Relaxed structures: BeCN2

Films of BeCN2 with (110) faces were cut to different thicknesses. Each has the bulk's composition, and bare surfaces. Indices refer to the conventional cell of the ordered crystal (I-42d). The in-plane lattice was held at the bulk's, and all atoms relaxed.

The (110) surface of BeCN2 (I-42d), 5.4 Å film, relaxed in HSE06:
16
Lattice="5.0221 0 0 -2.511 5.49 0 0 0 17.043" pbc="T T F"
N 0.743 1.453 6.533
C 1.867 1.729 6.736
N 3.051 2.088 6.983
N 1.778 4.727 7.196
Be 4.384 1.05 7.3
Be 3.108 3.697 7.303
C 0.631 4.43 7.503
N -0.495 4.247 7.898
N -0.495 1.243 9.145
C 0.631 1.06 9.54
Be 3.108 1.793 9.74
Be -0.638 4.44 9.743
N 1.778 0.763 9.847
N 3.051 3.402 10.06
C 1.867 3.761 10.307
N 0.743 4.037 10.51

The (110) surface of BeCN2 (I-42d), 5.4 Å film, relaxed in PBEsol:
16
Lattice="5.0705 0 0 -2.5352 5.4306 0 0 0 17.043" pbc="T T F"
N 0.737 1.452 6.573
C 1.878 1.693 6.792
N 3.073 2.031 7.05
N 1.81 4.662 7.216
Be 4.431 1.023 7.333
Be 3.134 3.644 7.369
C 0.646 4.369 7.498
N -0.498 4.21 7.881
N -0.498 1.22 9.162
C 0.646 1.062 9.545
Be 3.134 1.786 9.674
Be -0.64 4.408 9.71
N 1.81 0.769 9.828
N 3.073 3.399 9.993
C 1.878 3.738 10.251
N 0.737 3.979 10.47

The (110) surface of BeCN2 (I-42d), 5.4 Å film, relaxed in r2SCAN:
16
Lattice="5.0523 0 0 -2.5261 5.4616 0 0 0 17.043" pbc="T T F"
N 0.744 1.451 6.554
C 1.878 1.71 6.759
N 3.067 2.06 6.997
N 1.791 4.691 7.201
Be 4.414 1.038 7.312
Be 3.127 3.674 7.307
C 0.636 4.397 7.494
N -0.499 4.229 7.883
N -0.499 1.233 9.161
C 0.636 1.065 9.549
Be 3.127 1.788 9.736
Be -0.639 4.424 9.731
N 1.791 0.77 9.842
N 3.067 3.401 10.046
C 1.878 3.752 10.284
N 0.744 4.011 10.489

The (110) surface of BeCN2 (I-42d), 8.1 Å film, relaxed in HSE06:
24
Lattice="5.0221 0 0 -2.511 5.49 0 0 0 19.7584" pbc="T T F"
N 0.757 1.478 6.567
C 1.89 1.761 6.703
N 3.083 2.125 6.868
Be 3.146 3.709 7.241
N 1.805 4.743 7.158
Be 4.374 1.105 7.294
C 0.669 4.436 7.476
N -0.455 4.234 7.891
N -0.567 1.254 9.144
C 0.566 1.026 9.508
Be -0.65 4.438 9.651
N 1.705 0.709 9.823
N 2.961 3.454 9.935
Be 3.117 1.693 10.108
C 1.821 3.771 10.251
N 0.689 3.999 10.615
N 3.312 1.489 11.867
C -0.587 1.691 12.282
Be 1.89 0.964 12.518
Be 0.608 3.85 12.464
N 0.549 1.998 12.6
N -0.684 4.87 12.891
C -1.877 4.506 13.055
N 2.012 4.223 13.191

The (110) surface of BeCN2 (I-42d), 8.1 Å film, relaxed in PBEsol:
24
Lattice="5.0705 0 0 -2.5352 5.4306 0 0 0 19.7584" pbc="T T F"
N 0.753 1.475 6.62
C 1.905 1.731 6.756
N 3.111 2.078 6.909
N 1.83 4.683 7.191
Be 4.418 1.082 7.331
Be 3.173 3.664 7.287
C 0.677 4.379 7.489
N -0.464 4.2 7.893
N -0.574 1.238 9.173
C 0.575 1.032 9.532
Be -0.654 4.398 9.647
N 1.73 0.722 9.834
N 2.998 3.437 9.924
Be 3.149 1.683 10.111
C 1.842 3.747 10.226
N 0.693 3.953 10.586
N 3.339 1.485 11.865
C -0.591 1.664 12.269
Be 0.615 3.797 12.428
Be 1.906 0.949 12.472
N 0.562 1.968 12.567
N -0.692 4.794 12.849
C -1.898 4.446 13.002
N 2.021 4.191 13.138

The (110) surface of BeCN2 (I-42d), 8.1 Å film, relaxed in r2SCAN:
24
Lattice="5.0523 0 0 -2.5261 5.4616 0 0 0 19.7584" pbc="T T F"
N 0.757 1.477 6.592
C 1.899 1.742 6.733
N 3.097 2.097 6.89
N 1.816 4.71 7.171
Be 4.404 1.093 7.312
Be 3.163 3.687 7.254
C 0.672 4.406 7.476
N -0.46 4.219 7.883
N -0.569 1.248 9.164
C 0.572 1.035 9.523
Be -0.651 4.423 9.645
N 1.72 0.723 9.826
N 2.983 3.453 9.932
Be 3.138 1.693 10.113
C 1.835 3.765 10.236
N 0.694 3.979 10.594
N 3.329 1.488 11.875
C -0.591 1.675 12.282
Be 0.614 3.824 12.447
Be 1.9 0.956 12.504
N 0.553 1.979 12.587
N -0.692 4.827 12.868
C -1.89 4.473 13.026
N 2.02 4.208 13.167

The (110) surface of BeCN2 (I-42d), 10.9 Å film, relaxed in HSE06:
32
Lattice="5.0221 0 0 -2.511 5.49 0 0 0 22.4737" pbc="T T F"
N 0.763 1.449 6.566
C 1.898 1.728 6.691
N 3.093 2.089 6.843
N 1.827 4.706 7.136
Be 3.168 3.673 7.209
Be 4.379 1.074 7.287
C 0.692 4.394 7.45
N -0.431 4.189 7.864
N 4.438 1.214 9.14
C 0.559 0.991 9.48
Be -0.625 4.423 9.614
N 1.705 0.678 9.756
N 2.987 3.425 9.913
Be 3.091 1.635 10.104
C 1.858 3.761 10.227
N 0.729 4.015 10.598
N 3.24 1.475 11.876
C -0.653 1.729 12.247
Be 0.58 3.855 12.369
N 0.476 2.065 12.56
N -0.806 4.812 12.718
Be 1.886 1.067 12.859
C -1.952 4.499 12.993
N 1.927 4.276 13.334
N 2.08 1.301 14.61
C 3.203 1.096 15.024
Be 1.868 4.416 15.187
N 4.338 0.784 15.338
Be 0.657 1.817 15.264
N 0.582 3.401 15.631
C -0.613 3.762 15.783
N -1.748 4.041 15.908

The (110) surface of BeCN2 (I-42d), 10.9 Å film, relaxed in PBEsol:
32
Lattice="5.0705 0 0 -2.5352 5.4306 0 0 0 22.4737" pbc="T T F"
N 0.758 1.438 6.632
C 1.912 1.69 6.757
N 3.12 2.036 6.896
N 1.852 4.64 7.183
Be 4.422 1.044 7.338
Be 3.195 3.621 7.266
C 0.7 4.329 7.477
N -0.441 4.147 7.88
N 4.479 1.194 9.182
C 0.568 0.993 9.516
Be -0.63 4.379 9.625
N 1.731 0.688 9.773
N 3.024 3.404 9.921
Be 3.124 1.623 10.12
C 1.877 3.732 10.22
N 0.732 3.966 10.585
N 3.267 1.465 11.888
C -0.658 1.698 12.254
Be 0.589 3.808 12.353
N 0.489 2.027 12.553
N -0.804 4.742 12.701
Be 1.906 1.052 12.849
C -1.967 4.438 12.957
N 1.944 4.236 13.292
N 2.094 1.284 14.594
C 3.235 1.101 14.997
Be 1.886 4.387 15.135
Be 0.66 1.81 15.208
N 4.387 0.791 15.29
N 0.585 3.395 15.577
C -0.624 3.74 15.717
N -1.777 3.992 15.842

The (110) surface of BeCN2 (I-42d), 10.9 Å film, relaxed in r2SCAN:
32
Lattice="5.0523 0 0 -2.5261 5.4616 0 0 0 22.4737" pbc="T T F"
N 0.763 1.444 6.596
C 1.907 1.705 6.727
N 3.107 2.058 6.872
Be 3.184 3.647 7.23
N 1.839 4.67 7.157
Be 4.408 1.059 7.311
C 0.695 4.361 7.458
N -0.438 4.171 7.864
N 4.467 1.207 9.167
C 0.565 0.998 9.503
Be -0.628 4.407 9.616
N 1.72 0.69 9.765
N 3.009 3.422 9.918
Be 3.112 1.633 10.116
C 1.87 3.752 10.22
N 0.733 3.993 10.585
N 3.259 1.469 11.889
C -0.656 1.71 12.254
Be 0.586 3.829 12.357
N 0.482 2.04 12.556
N -0.806 4.772 12.709
Be 1.899 1.055 12.858
C -1.961 4.464 12.97
N 1.941 4.254 13.307
N 2.089 1.291 14.61
C 3.221 1.101 15.016
Be 0.658 1.815 15.244
Be 1.882 4.403 15.162
N 4.365 0.792 15.317
N 0.581 3.404 15.602
C -0.619 3.756 15.747
N -1.763 4.018 15.877

The (110) surface of BeCN2 (I-42d), 13.6 Å film, relaxed in HSE06:
40
Lattice="5.0221 0 0 -2.511 5.49 0 0 0 25.189" pbc="T T F"
N 0.771 1.473 6.557
C 1.906 1.751 6.679
N 3.102 2.11 6.827
N 1.839 4.729 7.117
Be 3.178 3.695 7.19
Be 4.386 1.096 7.274
C 0.703 4.416 7.429
N -0.42 4.211 7.842
N 4.44 1.232 9.131
C 0.562 1.009 9.467
Be -0.612 4.446 9.591
N 1.71 0.697 9.735
N 3.003 3.446 9.895
Be 3.091 1.652 10.095
C 1.874 3.786 10.203
N 0.746 4.046 10.572
N 3.217 1.498 11.873
C -0.667 1.75 12.22
Be 0.598 3.854 12.335
N 0.47 2.082 12.495
N -0.785 4.827 12.694
Be 1.854 1.109 12.854
C -1.922 4.495 12.969
N 1.961 4.243 13.316
N 2.002 1.301 14.617
C 3.13 1.041 14.986
Be 1.835 4.397 15.094
N 4.259 0.701 15.294
N 0.455 3.442 15.454
Be 0.644 1.701 15.598
C -0.694 3.754 15.722
N 3.185 3.977 16.058
N 0.835 1.466 17.347
C 1.959 1.671 17.76
Be 3.131 3.841 17.915
Be 4.434 0.95 17.999
N 3.094 1.984 18.072
N 1.847 4.855 18.362
C 0.651 4.496 18.51
N -0.485 4.218 18.632

The (110) surface of BeCN2 (I-42d), 13.6 Å film, relaxed in PBEsol:
40
Lattice="5.0705 0 0 -2.5352 5.4306 0 0 0 25.189" pbc="T T F"
N 0.765 1.468 6.637
C 1.919 1.717 6.76
N 3.128 2.061 6.896
N 1.863 4.666 7.18
Be 4.428 1.071 7.341
Be 3.205 3.647 7.26
C 0.71 4.356 7.47
N -0.431 4.173 7.872
N 4.481 1.217 9.188
C 0.571 1.016 9.517
Be -0.617 4.406 9.616
N 1.736 0.712 9.765
N 3.04 3.429 9.918
Be 3.123 1.644 10.127
C 1.894 3.763 10.21
N 0.749 4 10.574
N 3.244 1.49 11.9
C -0.671 1.719 12.241
Be 0.606 3.809 12.332
N 0.484 2.043 12.496
N -0.784 4.758 12.693
Be 1.874 1.093 12.857
C -1.939 4.434 12.948
N 1.976 4.205 13.289
N 2.017 1.285 14.615
C 3.162 1.047 14.979
Be 1.856 4.359 15.062
N 4.308 0.713 15.271
N 0.468 3.427 15.424
Be 0.651 1.691 15.573
C -0.697 3.731 15.672
N 3.213 3.932 16
N 0.836 1.458 17.317
C 1.977 1.64 17.719
Be 3.16 3.786 17.848
Be 4.472 0.932 17.929
N 3.13 1.951 18.009
N 1.861 4.777 18.293
C 0.651 4.433 18.429
N -0.503 4.183 18.552

The (110) surface of BeCN2 (I-42d), 13.6 Å film, relaxed in r2SCAN:
40
Lattice="5.0523 0 0 -2.5261 5.4616 0 0 0 25.189" pbc="T T F"
N 0.77 1.47 6.594
C 1.914 1.73 6.722
N 3.116 2.081 6.863
N 1.85 4.694 7.146
Be 3.194 3.67 7.218
Be 4.415 1.083 7.306
C 0.705 4.384 7.444
N -0.427 4.194 7.849
N 4.469 1.228 9.166
C 0.568 1.019 9.497
Be -0.615 4.432 9.6
N 1.725 0.711 9.75
N 3.025 3.444 9.908
Be 3.112 1.652 10.114
C 1.887 3.779 10.204
N 0.75 4.025 10.567
N 3.236 1.493 11.893
C -0.67 1.731 12.235
Be 0.603 3.829 12.33
N 0.476 2.057 12.497
N -0.787 4.788 12.692
Be 1.866 1.098 12.859
C -1.933 4.461 12.954
N 1.973 4.224 13.296
N 2.013 1.294 14.622
C 3.15 1.048 14.985
Be 1.849 4.382 15.074
N 4.288 0.714 15.281
N 0.462 3.442 15.439
Be 0.648 1.701 15.589
C -0.695 3.749 15.692
N 3.206 3.958 16.023
N 0.836 1.464 17.34
C 1.968 1.654 17.745
Be 3.152 3.813 17.883
Be 4.457 0.94 17.971
N 3.113 1.963 18.043
N 1.852 4.811 18.325
C 0.651 4.46 18.467
N -0.493 4.201 18.595
